Relaxed structures from a DFT study of interstitial Ni inside the layer in free-standing monolayer 1T-SnS2

They can include metastable forms and reference structures, such as a clean host or a free molecule. Learned potentials proposed many of the starting structures, and made any amorphous part.

A slab (NiS72Sn36, charge +2), relaxed in r2SCAN+rVV10:
109
Lattice="21.931 0 0 -10.9655 18.9928 0 0 0 19" pbc="T T F"
S 16.33 1.168 7.692
S 9.177 13.558 7.691
S 5.496 13.697 7.748
S 3.645 16.903 7.748
S 7.365 16.914 7.695
S 12.743 1.079 7.805
S 20.073 1.265 7.845
S 14.591 4.267 7.841
S 3.651 10.533 7.841
S 7.306 10.496 7.805
S 10.991 10.501 7.841
S 1.823 13.714 7.819
S 11.132 16.751 7.844
S -0.018 16.887 7.841
S 9.099 1.055 7.87
S 7.28 4.203 7.88
S 10.938 4.225 7.852
S 18.27 4.282 7.895
S -1.816 7.382 7.939
S 1.811 7.366 7.93
S 5.463 7.351 7.87
S 9.128 7.36 7.852
S 12.789 7.383 7.871
S 16.445 7.406 7.897
S -0.001 10.545 7.89
S 14.637 10.538 7.897
S -3.65 10.554 7.911
S -5.48 13.729 7.939
S -1.834 13.719 7.89
S 12.843 13.68 7.894
S -3.681 16.878 7.93
S 5.409 1.033 7.969
S 3.599 4.167 7.969
S 0.012 4.19 8.059
S -7.33 16.908 8.059
S 1.541 0.889 8.368
Ni 10.508 18.729 8.386
Sn 18.126 0.124 9.036
Sn 9.171 15.635 9.035
Sn 14.576 0.014 9.221
Sn 7.3 12.616 9.221
Sn 5.493 15.833 9.158
Sn 10.965 0 9.308
Sn 9.135 3.167 9.338
Sn 12.767 3.177 9.304
Sn 16.388 3.228 9.298
Sn 7.31 6.327 9.338
Sn 10.956 6.325 9.334
Sn 5.483 9.495 9.308
Sn 9.135 9.467 9.304
Sn 10.99 12.578 9.298
Sn 0.016 12.671 9.334
Sn 3.664 12.671 9.266
Sn 1.84 15.83 9.266
Sn 5.503 3.177 9.382
Sn 20.009 3.267 9.438
Sn 14.598 6.348 9.351
Sn -3.688 6.384 9.383
Sn -0.006 6.394 9.447
Sn 3.668 6.368 9.383
Sn -5.48 9.497 9.376
Sn -1.822 9.521 9.381
Sn 1.837 9.522 9.354
Sn 12.797 9.467 9.351
Sn -7.28 12.607 9.383
Sn -3.631 12.654 9.381
Sn 12.834 15.694 9.437
Sn -5.431 15.79 9.447
Sn -1.8 15.822 9.354
Sn -3.616 18.984 9.383
Sn 1.838 3.285 9.549
Sn -7.201 18.942 9.549
S 9.305 18.034 10.171
Sn 0.454 0.261 10.648
S 7.372 14.818 10.608
S 5.553 17.967 10.608
S 14.615 2.092 10.735
S 18.211 2.071 10.746
S 5.504 11.641 10.737
S 9.119 11.611 10.735
S 10.9 14.735 10.746
S 3.719 14.808 10.696
S 1.868 17.938 10.737
S 7.307 2.106 10.836
S 10.966 2.101 10.784
S 5.478 5.274 10.836
S 9.126 5.269 10.804
S 12.777 5.262 10.799
S 16.424 5.277 10.82
S 7.303 8.446 10.784
S 10.946 8.434 10.799
S 14.612 8.436 10.834
S 3.676 8.481 10.82
S -1.798 11.624 10.839
S 1.865 11.644 10.788
S 12.783 11.585 10.82
S 0.051 14.785 10.788
S -1.782 17.935 10.82
S 3.623 2.091 10.926
S -1.859 5.324 10.904
S 1.858 5.373 10.939
S -3.654 8.461 10.856
S 0.012 8.492 10.87
S -5.465 11.597 10.856
S -7.285 14.72 10.903
S -3.604 14.756 10.87
S -5.383 17.914 10.939
S -0.049 2.47 11.309
S -8.85 17.715 11.309

A slab (NiS72Sn36, charge +2, net moment 2 μB), relaxed in r2SCAN+rVV10:
109
Lattice="21.931 0 0 -10.9655 18.9928 0 0 0 19" pbc="T T F"
S 11.234 16.735 7.808
S 20.049 1.014 8.135
S 1.838 1.103 8.144
S 5.508 1.073 8.138
S 3.669 4.246 8.15
S 10.962 10.525 8.135
S 9.101 13.688 8.142
S 12.815 13.666 8.12
S -7.25 16.893 8.123
S 7.342 16.949 8.139
S 9.149 1.058 8.174
S 12.782 1.057 8.199
S 16.378 1.092 8.185
S -0.028 4.198 8.225
S 7.322 4.225 8.157
S 10.971 4.218 8.177
S 14.614 4.229 8.196
S 18.292 4.193 8.228
S -1.829 7.376 8.211
S 1.818 7.384 8.187
S 5.482 7.388 8.159
S 9.14 7.377 8.155
S 12.796 7.377 8.171
S 16.455 7.37 8.195
S -3.649 10.544 8.191
S 7.294 10.532 8.15
S 14.633 10.529 8.165
S -0.001 10.554 8.2
S 3.653 10.564 8.188
S -5.469 13.712 8.167
S -1.817 13.718 8.194
S 1.837 13.726 8.217
S 5.488 13.761 8.232
S -3.628 16.885 8.169
S 0.019 16.886 8.2
S 3.689 16.88 8.238
Ni 9.501 17.747 8.384
Sn -9.064 15.787 9.538
Sn 3.73 0.006 9.59
Sn 7.334 0.004 9.632
Sn 18.137 0.084 9.64
Sn 1.885 3.246 9.634
Sn 5.509 3.181 9.62
Sn 9.142 3.171 9.641
Sn 7.317 6.329 9.628
Sn 10.964 6.328 9.64
Sn 3.67 6.354 9.637
Sn 5.472 9.475 9.638
Sn 9.139 9.47 9.618
Sn 12.802 9.478 9.629
Sn -7.284 12.634 9.622
Sn 7.271 12.576 9.636
Sn 10.997 12.601 9.585
Sn -5.444 15.82 9.625
Sn 10.951 0.006 9.666
Sn 14.563 0.016 9.682
Sn 0.185 0.204 9.742
Sn -1.841 3.249 9.748
Sn 12.775 3.177 9.665
Sn 16.408 3.208 9.679
Sn 14.61 6.343 9.661
Sn -3.665 6.358 9.682
Sn 0.003 6.364 9.677
Sn -5.478 9.494 9.655
Sn -1.83 9.506 9.671
Sn 1.82 9.5 9.658
Sn 3.627 12.642 9.682
Sn -3.646 12.657 9.652
Sn -0.009 12.659 9.674
Sn 9.043 15.577 9.734
Sn -1.823 15.826 9.659
Sn 1.797 15.823 9.69
Sn 5.393 15.794 9.766
S 9.196 17.91 10.878
S 10.997 14.78 11.03
S -9.117 17.906 11.039
S 3.653 2.102 11.075
S 7.304 2.11 11.099
S 10.959 2.115 11.127
S 14.619 2.114 11.146
S 18.281 2.107 11.146
S 1.842 5.294 11.125
S 5.483 5.276 11.096
S 9.134 5.281 11.105
S 12.788 5.283 11.125
S 16.446 5.286 11.145
S 3.655 8.442 11.116
S 7.313 8.445 11.095
S 14.618 8.449 11.119
S -3.659 8.452 11.141
S 0.002 8.451 11.141
S 10.964 8.451 11.096
S -5.486 11.612 11.115
S -1.834 11.609 11.138
S 1.819 11.598 11.144
S 5.476 11.587 11.127
S 9.147 11.617 11.073
S 12.793 11.607 11.085
S -7.322 14.779 11.071
S -3.66 14.773 11.118
S -0.014 14.77 11.147
S -5.478 17.94 11.09
S -1.833 17.938 11.124
S 5.494 17.936 11.148
S 0.01 2.175 11.183
S -1.827 5.313 11.18
S 3.616 14.75 11.192
S 7.26 14.735 11.188
S 1.82 17.936 11.151

A slab (NiS72Sn36, charge +2, net moment 2 μB), relaxed in r2SCAN+rVV10:
109
Lattice="21.931 0 0 -10.9655 18.9928 0 0 0 19" pbc="T T F"
S 11.231 16.739 7.813
S 20.056 1.009 8.139
S 1.837 1.107 8.147
S 5.505 1.079 8.138
S 7.297 10.535 8.147
S 10.962 10.53 8.135
S 9.103 13.695 8.144
S 12.814 13.67 8.121
S -7.254 16.897 8.122
S 7.329 16.957 8.133
S 9.146 1.065 8.167
S 12.781 1.064 8.187
S 16.38 1.103 8.177
S -0.03 4.199 8.229
S 3.667 4.249 8.153
S 7.319 4.23 8.157
S 10.969 4.224 8.172
S 14.614 4.236 8.19
S 18.296 4.197 8.228
S -1.829 7.378 8.207
S 1.819 7.385 8.184
S 5.483 7.39 8.158
S 9.139 7.381 8.155
S 12.795 7.382 8.168
S 16.456 7.374 8.19
S -3.65 10.547 8.182
S 14.632 10.534 8.161
S -0.001 10.555 8.188
S 3.654 10.565 8.179
S -5.471 13.715 8.159
S -1.818 13.721 8.179
S 1.837 13.729 8.198
S 5.491 13.761 8.219
S -3.63 16.891 8.16
S 0.017 16.892 8.183
S 3.689 16.888 8.219
Ni 9.49 17.737 8.389
Sn -9.063 15.79 9.542
Sn 3.728 0.01 9.59
Sn 7.333 0.008 9.627
Sn 18.134 0.087 9.633
Sn 1.885 3.249 9.639
Sn 5.508 3.184 9.622
Sn 9.141 3.175 9.638
Sn 7.317 6.333 9.629
Sn 10.964 6.332 9.638
Sn 3.67 6.358 9.638
Sn -5.478 9.499 9.648
Sn 1.821 9.506 9.65
Sn 5.472 9.478 9.633
Sn 9.14 9.474 9.619
Sn 12.802 9.481 9.627
Sn -7.283 12.638 9.619
Sn 7.271 12.579 9.631
Sn 10.998 12.603 9.587
Sn -3.646 12.662 9.641
Sn -5.443 15.824 9.618
Sn -1.822 15.83 9.644
Sn 10.951 0.01 9.653
Sn 14.563 0.02 9.668
Sn 0.178 0.209 9.741
Sn 12.775 3.182 9.658
Sn 16.406 3.213 9.673
Sn 14.609 6.347 9.657
Sn -3.665 6.363 9.678
Sn 0.003 6.369 9.676
Sn -1.829 9.511 9.662
Sn 3.628 12.648 9.667
Sn -0.008 12.664 9.656
Sn 9.052 15.576 9.744
Sn 1.8 15.828 9.668
Sn 5.4 15.801 9.744
Sn -1.842 3.259 9.756
S 9.191 17.91 10.879
S 11.004 14.778 11.038
S -9.122 17.911 11.038
S 3.653 2.104 11.078
S 7.305 2.113 11.097
S 10.959 2.117 11.119
S 14.617 2.116 11.137
S 18.279 2.109 11.143
S 1.841 5.299 11.126
S 5.483 5.28 11.097
S 9.135 5.283 11.103
S 12.788 5.286 11.12
S 16.446 5.29 11.141
S 3.654 8.449 11.112
S 7.311 8.449 11.094
S -3.658 8.459 11.135
S 0.003 8.459 11.135
S 10.965 8.454 11.095
S 14.62 8.452 11.115
S -5.483 11.616 11.109
S -1.831 11.616 11.125
S 1.82 11.606 11.13
S 5.474 11.593 11.119
S 9.146 11.621 11.073
S 12.796 11.609 11.085
S -7.318 14.783 11.069
S -3.657 14.777 11.107
S -0.01 14.775 11.128
S -5.478 17.942 11.086
S -1.831 17.941 11.112
S 1.819 17.939 11.134
S 5.488 17.94 11.137
S 0.008 2.179 11.187
S -1.828 5.323 11.182
S 7.256 14.738 11.181
S 3.619 14.758 11.171

A slab (NiS72Sn36), relaxed in r2SCAN+rVV10:
109
Lattice="21.931 0 0 -10.9655 18.9928 0 0 0 19" pbc="T T F"
S 5.487 1.064 7.941
S 9.135 1.061 7.924
S 12.781 1.067 7.926
S 20.099 1.085 7.87
S 0.027 4.214 7.931
S 3.665 4.219 7.941
S 7.311 4.222 7.936
S 10.961 4.224 7.931
S 14.607 4.227 7.928
S 18.253 4.22 7.922
S -1.825 7.386 7.911
S 1.833 7.384 7.922
S 5.487 7.382 7.926
S 9.137 7.383 7.934
S 12.789 7.385 7.925
S 16.444 7.387 7.919
S 0.003 10.55 7.91
S 3.659 10.547 7.916
S 7.317 10.541 7.932
S 10.962 10.541 7.935
S 14.62 10.548 7.921
S -3.655 10.551 7.912
S -5.482 13.718 7.912
S -1.827 13.719 7.91
S 1.829 13.716 7.902
S 5.503 13.698 7.918
S 12.781 13.698 7.931
S -7.3 16.906 7.935
S -3.653 16.887 7.921
S -0.003 16.888 7.913
S 3.647 16.906 7.913
S 7.29 16.876 7.861
S 11 16.862 7.88
S 1.809 1.042 8.026
S 16.446 1.06 7.982
S 9.142 13.732 8.008
Ni 9.15 17.936 8.823
Sn 20.102 3.127 9.346
Sn 5.519 15.85 9.333
Sn 3.693 0.004 9.428
Sn 7.32 0 9.393
Sn 10.957 0 9.386
Sn 14.582 0.006 9.403
Sn 1.85 3.194 9.426
Sn 5.493 3.171 9.413
Sn 9.138 3.168 9.4
Sn 12.782 3.173 9.401
Sn 16.424 3.198 9.407
Sn -3.651 6.328 9.376
Sn -0.003 6.327 9.38
Sn 3.659 6.339 9.394
Sn 7.312 6.33 9.401
Sn 10.964 6.331 9.399
Sn 14.617 6.34 9.389
Sn -5.48 9.497 9.382
Sn -1.826 9.496 9.376
Sn 1.828 9.498 9.381
Sn 5.479 9.49 9.389
Sn 9.139 9.485 9.407
Sn 12.799 9.489 9.392
Sn 7.298 12.629 9.413
Sn 10.983 12.626 9.419
Sn -7.309 12.665 9.38
Sn -3.653 12.662 9.376
Sn 0.003 12.663 9.372
Sn 3.659 12.668 9.37
Sn -5.485 15.826 9.381
Sn -1.825 15.826 9.379
Sn 1.834 15.827 9.367
Sn 12.765 15.844 9.355
Sn 18.128 0.089 9.589
Sn 9.148 15.66 9.643
Sn 0.146 0.078 9.672
S -1.829 5.252 10.828
S -3.65 8.439 10.844
S -0.002 8.441 10.844
S -5.479 11.61 10.845
S -1.824 11.608 10.84
S 1.83 11.613 10.839
S -7.325 14.781 10.833
S -3.654 14.77 10.844
S 0.008 14.771 10.838
S 3.679 14.788 10.817
S 3.677 2.123 10.892
S 7.32 2.108 10.868
S 10.96 2.108 10.862
S 14.601 2.121 10.872
S 18.257 2.181 10.925
S 1.835 5.301 10.871
S 5.486 5.285 10.869
S 9.139 5.276 10.867
S 12.791 5.283 10.863
S 16.441 5.298 10.862
S 3.653 8.446 10.856
S 7.305 8.437 10.865
S 10.971 8.436 10.865
S 14.626 8.442 10.856
S 5.467 11.591 10.861
S 9.138 11.583 10.882
S 12.812 11.586 10.868
S 7.247 14.725 10.934
S 11.032 14.715 10.948
S -5.453 17.931 10.872
S -1.824 17.933 10.854
S 1.807 17.933 10.856
S 5.415 17.917 10.917
S 0.009 2.196 10.951
S -9.053 17.903 10.958
S 9.142 17.936 11.139

A slab (NiS72Sn36, net moment 2 μB), relaxed in r2SCAN+rVV10:
109
Lattice="21.931 0 0 -10.9655 18.9928 0 0 0 19" pbc="T T F"
S 19.809 1.221 7.876
S 10.96 16.545 7.876
S 16.312 1.082 8.037
S 9.092 13.587 8.037
S 3.599 16.883 8.05
S 7.314 16.886 7.971
S 5.544 1.083 8.137
S 9.147 1.072 8.137
S 12.741 1.065 8.109
S 0.049 4.227 8.119
S 10.959 4.229 8.147
S 14.593 4.24 8.117
S 3.709 4.261 8.137
S 18.235 4.259 8.084
S -1.827 7.388 8.112
S 1.833 7.385 8.123
S 5.501 7.387 8.137
S 9.141 7.378 8.148
S 12.788 7.384 8.141
S 16.432 7.393 8.125
S -3.664 10.548 8.118
S -0.012 10.542 8.108
S 3.649 10.533 8.106
S 7.292 10.503 8.11
S 10.968 10.52 8.117
S 14.617 10.535 8.125
S -5.482 13.718 8.112
S -1.843 13.713 8.108
S 1.804 13.705 8.084
S 5.454 13.669 8.05
S 12.805 13.663 8.084
S -7.281 16.923 8.118
S -3.654 16.889 8.123
S -0.02 16.888 8.105
S 1.98 1.144 8.165
S 7.334 4.235 8.157
Ni 9.731 18.281 8.339
Sn 18.134 0.04 9.441
Sn 9.101 15.686 9.441
Sn 20.077 3.178 9.513
Sn 7.276 12.615 9.546
Sn 3.637 12.653 9.543
Sn 1.81 15.817 9.543
Sn 5.449 15.809 9.475
Sn 12.79 15.8 9.513
Sn 3.597 18.988 9.546
Sn 3.778 0.025 9.603
Sn 7.353 0.007 9.607
Sn 10.958 0 9.592
Sn 5.526 3.192 9.632
Sn 9.153 3.174 9.626
Sn 12.785 3.168 9.603
Sn 16.418 3.181 9.555
Sn 1.91 3.261 9.603
Sn -0.001 6.343 9.577
Sn 7.325 6.342 9.627
Sn 10.969 6.334 9.622
Sn 14.614 6.336 9.603
Sn 18.264 6.337 9.577
Sn 3.681 6.366 9.607
Sn -1.834 9.496 9.578
Sn 1.821 9.498 9.578
Sn 5.478 9.492 9.592
Sn 9.135 9.489 9.603
Sn 12.793 9.49 9.603
Sn 16.443 9.494 9.593
Sn 10.963 12.629 9.555
Sn 14.619 12.65 9.576
Sn -3.66 12.658 9.578
Sn -0.011 12.656 9.566
Sn -5.474 15.822 9.577
Sn -1.83 15.822 9.578
Sn 0.348 0.202 9.881
S 9.083 17.907 10.75
S 14.622 2.102 11.037
S 18.25 2.083 10.98
S -1.827 5.258 11.023
S 16.444 5.266 11.05
S -0.007 8.442 11.049
S -1.833 11.604 11.044
S 1.823 11.613 11.033
S 5.46 11.609 11.035
S 9.13 11.613 11.037
S 12.782 11.61 11.05
S -7.327 14.784 11.023
S -3.659 14.768 11.049
S 0.002 14.767 11.033
S 3.654 14.772 10.991
S 7.295 14.764 10.959
S 10.927 14.765 10.98
S 1.817 17.918 11.035
S 5.467 17.93 10.959
S 3.69 2.132 11.088
S 7.338 2.116 11.093
S 10.972 2.103 11.078
S 0.021 2.268 11.124
S 1.844 5.32 11.075
S 5.501 5.298 11.094
S 9.147 5.282 11.094
S 12.799 5.277 11.078
S -3.653 8.439 11.052
S 10.969 8.448 11.078
S 14.621 8.442 11.071
S 3.656 8.463 11.067
S 7.306 8.452 11.079
S -5.484 11.611 11.052
S -8.992 17.879 11.124
S -5.437 17.931 11.074
S -1.809 17.929 11.067

A slab (NiS72Sn36, charge +1, net moment 1 μB), relaxed in r2SCAN+rVV10:
109
Lattice="21.931 0 0 -10.9655 18.9928 0 0 0 19" pbc="T T F"
S 19.87 1.23 7.89
S 10.997 16.596 7.89
S 16.326 1.092 8.009
S 9.107 13.593 8.007
S 1.822 13.714 8.05
S 5.487 13.708 8.033
S 3.649 16.892 8.032
S 7.361 16.913 7.952
S 5.509 1.074 8.09
S 9.134 1.067 8.091
S 12.749 1.071 8.072
S 0.027 4.221 8.095
S 3.683 4.236 8.093
S 7.318 4.226 8.108
S 10.955 4.228 8.107
S 14.589 4.242 8.084
S 18.241 4.265 8.062
S -1.831 7.387 8.08
S 1.834 7.386 8.085
S 5.49 7.378 8.094
S 9.138 7.375 8.107
S 12.784 7.381 8.107
S 16.431 7.394 8.093
S -3.662 10.548 8.08
S -0.002 10.548 8.069
S 3.659 10.543 8.068
S 7.301 10.506 8.073
S 10.967 10.513 8.083
S 14.619 10.533 8.09
S -5.485 13.715 8.076
S -1.832 13.717 8.067
S 12.812 13.667 8.058
S -7.298 16.908 8.092
S -3.653 16.89 8.08
S -0.005 16.891 8.065
S 1.852 1.071 8.17
Ni 9.641 18.232 8.411
Sn 18.136 0.077 9.423
Sn 9.133 15.668 9.421
Sn 10.956 0.002 9.548
Sn 14.566 0.009 9.514
Sn 16.409 3.201 9.527
Sn 20.067 3.205 9.501
Sn -0.003 6.354 9.547
Sn 18.259 6.352 9.549
Sn -1.83 9.503 9.542
Sn 1.824 9.505 9.539
Sn 7.29 12.61 9.515
Sn 10.975 12.612 9.524
Sn 14.63 12.638 9.545
Sn -3.651 12.657 9.539
Sn -0.004 12.661 9.528
Sn 3.645 12.659 9.513
Sn -5.465 15.814 9.543
Sn -1.823 15.822 9.535
Sn 1.819 15.821 9.511
Sn 5.46 15.815 9.473
Sn 12.808 15.778 9.499
Sn 3.755 0.009 9.567
Sn 7.342 0.001 9.557
Sn 1.884 3.249 9.57
Sn 5.511 3.183 9.577
Sn 9.143 3.17 9.578
Sn 12.776 3.173 9.566
Sn 7.317 6.334 9.58
Sn 10.963 6.33 9.585
Sn 14.609 6.341 9.572
Sn 3.671 6.359 9.562
Sn 5.478 9.488 9.551
Sn 9.135 9.479 9.566
Sn 12.795 9.482 9.571
Sn 16.446 9.496 9.559
Sn 0.298 0.173 9.917
S 9.136 17.937 10.788
S 7.306 14.787 10.931
S 5.493 17.927 10.932
S 3.666 2.116 11.039
S 7.315 2.103 11.039
S 10.965 2.1 11.035
S 14.619 2.103 11.005
S 18.253 2.101 10.962
S -1.833 5.269 11.002
S 1.838 5.314 11.036
S 5.479 5.284 11.041
S 12.792 5.272 11.043
S 16.444 5.275 11.022
S -3.651 8.446 11.021
S 7.302 8.447 11.036
S 10.962 8.444 11.043
S 14.623 8.444 11.04
S -0.002 8.45 11.013
S 3.651 8.46 11.022
S -5.478 11.611 11.018
S -1.824 11.611 11.006
S 1.829 11.617 10.996
S 5.473 11.619 10.997
S 9.131 11.611 11.004
S 12.79 11.606 11.019
S -7.319 14.772 10.998
S -3.65 14.768 11.009
S 0.008 14.771 10.994
S 3.666 14.78 10.968
S 10.946 14.758 10.959
S -5.445 17.928 11.032
S -1.815 17.926 11.018
S 1.832 17.924 10.996
S -0.014 2.248 11.11
S 9.135 5.274 11.05
S -9.026 17.857 11.108

A slab (NiS72Sn36, charge +1, net moment 1 μB), relaxed in r2SCAN+rVV10:
109
Lattice="21.931 0 0 -10.9655 18.9928 0 0 0 19" pbc="T T F"
S 16.331 1.117 7.809
S 9.134 13.583 7.809
S 9.111 1.061 7.939
S 12.747 1.067 7.886
S 20.079 1.067 7.901
S 10.945 4.222 7.916
S 14.595 4.246 7.883
S 18.287 4.212 7.909
S -1.808 7.373 7.924
S 5.475 7.359 7.939
S 9.129 7.367 7.916
S 12.786 7.381 7.897
S 16.451 7.387 7.898
S 0.005 10.545 7.911
S 3.656 10.54 7.905
S 7.297 10.505 7.887
S 10.975 10.516 7.883
S -3.649 10.555 7.904
S 14.623 10.553 7.897
S -5.484 13.74 7.924
S -1.83 13.724 7.911
S 1.827 13.716 7.887
S 5.496 13.71 7.862
S 12.791 13.731 7.909
S -0.009 16.888 7.905
S 3.656 16.897 7.862
S 7.378 16.921 7.857
S 10.963 16.855 7.902
S 5.451 1.066 8.027
S 0.05 4.176 8.032
S 3.649 4.187 8.028
S 7.292 4.21 7.969
S 1.832 7.365 7.955
S -7.324 16.948 8.031
S -3.671 16.896 7.954
S 1.71 0.987 8.326
Ni 9.447 18.116 9.037
Sn 14.561 0.01 9.332
Sn 18.083 0.149 9.252
Sn 16.407 3.224 9.345
Sn 7.289 12.604 9.333
Sn 10.996 12.596 9.345
Sn 3.653 12.664 9.346
Sn 9.17 15.585 9.251
Sn 1.829 15.824 9.346
Sn 5.496 15.834 9.3
Sn 7.332 0.001 9.436
Sn 10.952 0.001 9.378
Sn 9.14 3.17 9.414
Sn 12.774 3.177 9.366
Sn 20.09 3.151 9.406
Sn -3.656 6.342 9.369
Sn -0.002 6.341 9.43
Sn 3.667 6.349 9.437
Sn 7.316 6.33 9.414
Sn 10.964 6.33 9.383
Sn 14.611 6.347 9.363
Sn -5.477 9.5 9.364
Sn -1.826 9.501 9.377
Sn 1.827 9.501 9.388
Sn 5.477 9.484 9.379
Sn 9.139 9.474 9.366
Sn 12.803 9.479 9.363
Sn -7.301 12.655 9.369
Sn -3.65 12.661 9.377
Sn 0.001 12.662 9.369
Sn -5.475 15.82 9.43
Sn -1.823 15.824 9.388
Sn 12.774 15.822 9.406
Sn 5.507 3.179 9.492
Sn 3.732 0.01 9.572
Sn 1.875 3.227 9.572
Sn 0.281 0.162 10.269
S 14.617 2.112 10.808
S 18.218 2.105 10.833
S 12.798 5.278 10.838
S 16.437 5.289 10.833
S -3.657 8.444 10.837
S 10.97 8.443 10.838
S 14.625 8.444 10.834
S -5.481 11.604 10.837
S -1.822 11.609 10.841
S 1.838 11.624 10.834
S 5.483 11.618 10.825
S 9.138 11.602 10.808
S 12.799 11.59 10.833
S 10.932 14.724 10.833
S 0.02 14.772 10.834
S 3.69 14.791 10.794
S 7.335 14.774 10.766
S 1.838 17.932 10.824
S 5.498 17.958 10.766
S 7.343 2.108 10.915
S 10.979 2.107 10.854
S -1.856 5.271 10.863
S 5.497 5.305 10.916
S 9.151 5.283 10.871
S -0.006 8.459 10.866
S 3.661 8.472 10.871
S 7.315 8.454 10.854
S -7.329 14.749 10.863
S -3.642 14.757 10.866
S -1.798 17.927 10.871
S 3.701 2.136 11.024
S 1.846 5.353 10.951
S -5.407 17.914 10.951
S -0.02 2.366 11.191
S -8.926 17.792 11.191
S 9.167 17.952 11.165

A slab (NiS72Sn36, charge +2, net moment 2 μB), relaxed in HSE06:
109
Lattice="21.9573 0 0 -10.9787 19.0156 0 0 0 19" pbc="T T F"
Ni 9.156 17.956 7.383
S 20.133 0.948 8.387
S 7.417 16.952 8.388
S 10.895 16.952 8.388
S 5.495 1.047 8.584
S 12.814 1.046 8.584
S 1.843 1.059 8.564
S 9.154 1.052 8.591
S 16.468 1.057 8.564
S -0.049 4.217 8.649
S 3.658 4.228 8.586
S 7.322 4.222 8.584
S 10.986 4.222 8.583
S 14.65 4.227 8.584
S 18.357 4.218 8.648
S -1.824 7.389 8.64
S 1.831 7.392 8.608
S 5.492 7.394 8.593
S 9.154 7.396 8.584
S 12.816 7.393 8.591
S 16.477 7.391 8.606
S -3.651 10.562 8.621
S 0.003 10.563 8.623
S 3.664 10.566 8.607
S 7.317 10.566 8.587
S 10.99 10.565 8.585
S 14.645 10.564 8.604
S -5.486 13.732 8.635
S -1.824 13.728 8.621
S 1.838 13.732 8.639
S 9.154 13.722 8.565
S 5.474 13.78 8.647
S 12.835 13.777 8.641
S -7.343 16.858 8.641
S -3.656 16.898 8.604
S 0.008 16.898 8.605
S 3.696 16.857 8.646
Sn 0.02 0.005 9.96
Sn 3.687 0.001 10.028
Sn 7.333 0.004 10.049
Sn 10.975 0.004 10.049
Sn 14.622 0 10.029
Sn 18.291 0.005 9.961
Sn 1.849 3.184 10.032
Sn 5.501 3.171 10.036
Sn 9.154 3.17 10.036
Sn 12.807 3.17 10.034
Sn 16.46 3.184 10.03
Sn 7.328 6.334 10.037
Sn 10.981 6.334 10.037
Sn 14.633 6.34 10.05
Sn 9.154 9.498 10.037
Sn 12.813 9.494 10.05
Sn 7.317 12.654 10.032
Sn 10.992 12.654 10.03
Sn 9.155 15.828 9.962
Sn 3.675 6.34 10.052
Sn -3.675 6.382 10.083
Sn 0.025 6.381 10.084
Sn -5.484 9.506 10.063
Sn -1.825 9.517 10.08
Sn 1.834 9.506 10.065
Sn 5.496 9.495 10.052
Sn -7.285 12.635 10.079
Sn 3.636 12.635 10.084
Sn -3.644 12.669 10.077
Sn -0.005 12.669 10.08
Sn -5.435 15.839 10.079
Sn -1.825 15.843 10.062
Sn 1.786 15.839 10.082
Sn -1.824 3.357 10.231
Sn -8.98 15.749 10.218
Sn 5.332 15.749 10.227
S -0.03 2.068 11.449
S 18.34 2.068 11.449
S 7.343 14.839 11.449
S 10.97 14.839 11.446
S -9.196 17.943 11.445
S 5.55 17.944 11.447
S 9.155 17.956 11.372
S 3.643 2.097 11.482
S 7.318 2.112 11.491
S 10.992 2.112 11.491
S 14.667 2.096 11.482
S 1.832 5.269 11.506
S 5.493 5.273 11.493
S 9.155 5.279 11.488
S 12.816 5.272 11.491
S 16.476 5.269 11.505
S 3.667 8.448 11.507
S 14.641 8.448 11.505
S -3.663 8.465 11.534
S 0.012 8.465 11.535
S 7.329 8.454 11.493
S 10.98 8.454 11.492
S -5.475 11.604 11.532
S -1.826 11.619 11.537
S 1.825 11.604 11.535
S 5.502 11.626 11.506
S 9.155 11.644 11.483
S 12.807 11.626 11.503
S -3.638 14.787 11.532
S -0.012 14.787 11.533
S -5.495 17.959 11.502
S -1.824 17.959 11.504
S 1.846 17.96 11.504
S -1.825 5.38 11.617
S -7.229 14.739 11.609
S 3.58 14.739 11.615
